Relaxed point defects in MoIr (Pmma)

Each is one defect in a periodic cell, named by the atoms that it adds and removes. Nearby atoms may have rearranged, and its site needn't be the most stable one. Unless it was free, the lattice is the bulk crystal's, which may come from another functional.

One Mo vacancy (Ir24Mo23), relaxed in r2SCAN:
47
Lattice="0 8.2791 -4.8191 0 8.2791 4.8191 8.8599 0 4.8191" pbc="T T T"
Ir 1.107 4.139 -1.557
Ir 1.107 6.91 -1.554
Ir 1.107 9.648 -1.554
Ir 1.107 12.419 -1.557
Mo 3.322 5.518 -0.823
Mo 3.34 8.279 -0.837
Mo 3.322 11.04 -0.823
Mo 1.107 5.515 0.806
Mo 5.572 5.531 0.834
Mo 1.107 8.279 0.832
Mo 5.462 8.279 0.813
Mo 1.107 11.043 0.806
Mo 5.572 11.027 0.834
Mo 1.107 2.726 0.855
Mo 1.107 13.832 0.855
Ir 3.311 1.35 1.541
Ir 7.764 6.929 1.541
Ir 7.764 9.629 1.541
Ir 3.311 15.208 1.541
Ir 3.317 4.149 1.562
Ir 3.323 6.902 1.558
Ir 3.323 9.656 1.558
Ir 3.317 12.409 1.562
Ir 1.107 6.899 3.231
Ir 1.107 9.659 3.231
Ir 5.559 1.371 3.254
Ir 5.537 4.14 3.261
Ir 5.516 6.908 3.254
Ir 5.516 9.65 3.254
Ir 5.537 12.419 3.261
Ir 5.559 15.188 3.254
Mo 7.76 2.766 3.99
Mo 3.315 5.513 3.99
Mo 7.753 5.518 3.996
Mo 7.735 8.279 3.982
Mo 3.315 11.045 3.99
Mo 7.753 11.04 3.996
Mo 7.76 13.792 3.99
Mo 3.271 8.279 4.079
Mo 5.613 8.279 5.632
Mo 5.503 5.531 5.654
Mo 5.503 11.027 5.654
Ir 7.757 4.149 6.381
Ir 7.752 6.902 6.377
Ir 7.752 9.656 6.377
Ir 7.757 12.409 6.381
Mo 7.804 8.279 8.898

One Ir vacancy (Ir23Mo24), relaxed in r2SCAN:
47
Lattice="0 8.2791 -4.8191 0 8.2791 4.8191 8.8599 0 4.8191" pbc="T T T"
Mo 1.107 8.297 -3.972
Ir 1.107 4.13 -1.567
Ir 1.107 6.902 -1.551
Ir 1.107 12.416 -1.551
Mo 3.299 8.261 -0.862
Mo 3.299 11.057 -0.862
Mo 3.33 5.511 -0.818
Mo 1.107 2.742 0.848
Mo 1.107 5.52 0.825
Mo 5.537 5.519 0.823
Mo 1.107 8.237 0.828
Mo 5.531 8.284 0.818
Mo 5.531 11.034 0.818
Mo 1.107 11.081 0.828
Mo 1.107 13.798 0.825
Ir 3.309 9.659 1.535
Ir 3.317 1.38 1.597
Ir 3.319 4.134 1.569
Ir 3.332 6.901 1.564
Ir 7.756 6.905 1.569
Ir 7.758 9.659 1.597
Ir 3.332 12.417 1.564
Ir 3.319 15.184 1.569
Ir 5.567 1.38 3.249
Ir 5.508 9.659 3.249
Ir 5.522 4.131 3.262
Ir 1.107 6.909 3.252
Ir 5.553 6.908 3.262
Ir 1.107 9.659 3.262
Ir 5.553 12.41 3.262
Ir 5.522 15.187 3.262
Mo 7.755 2.764 3.994
Mo 3.33 5.528 4.002
Mo 7.744 5.511 4.002
Mo 3.32 8.274 3.994
Mo 7.776 8.261 3.957
Mo 3.32 11.043 3.994
Mo 7.776 11.057 3.957
Mo 7.744 13.807 4.002
Mo 5.537 5.519 5.642
Mo 5.544 8.284 5.637
Mo 5.544 11.034 5.637
Ir 7.756 4.134 6.388
Ir 7.743 6.901 6.383
Ir 7.766 9.659 6.354
Ir 7.743 12.417 6.383
Mo 7.755 8.274 8.813
